Relaxed crystal structures

CdInAsS (R3m), relaxed in HSE06+D3:
{"group": "R3m", "cell": {"a": 4.196, "c": 20.459}, "sites": [["Cd", "3a", 0, 0, 0], ["In", "3a", 0, 0, 0.5022], ["As", "3a", 0, 0, 0.1268], ["S", "3a", 0, 0, 0.6248]]}

ZnInSbSe (R3m), relaxed in HSE06+D3:
{"group": "R3m", "cell": {"a": 4.321, "c": 20.846}, "sites": [["Zn", "3a", 0, 0, 0], ["In", "3a", 0, 0, 0.508], ["Sb", "3a", 0, 0, 0.1243], ["Se", "3a", 0, 0, 0.6336]]}

CdInSbSe (R3m), relaxed in HSE06+D3:
{"group": "R3m", "cell": {"a": 4.446, "c": 21.51}, "sites": [["Cd", "3a", 0, 0, 0], ["In", "3a", 0, 0, 0.5061], ["Sb", "3a", 0, 0, 0.1283], ["Se", "3a", 0, 0, 0.628]]}

ZnInAsS (R3m), relaxed in HSE06+D3:
{"group": "R3m", "cell": {"a": 4.067, "c": 19.703}, "sites": [["Zn", "3a", 0, 0, 0], ["In", "3a", 0, 0, 0.504], ["As", "3a", 0, 0, 0.1226], ["S", "3a", 0, 0, 0.6315]]}

ZnInSbTe (R3m), relaxed in HSE06+D3:
{"group": "R3m", "cell": {"a": 4.434, "c": 21.608}, "sites": [["Zn", "3a", 0, 0, 0], ["In", "3a", 0, 0, 0.4984], ["Sb", "3a", 0, 0, 0.1202], ["Te", "3a", 0, 0, 0.6284]]}
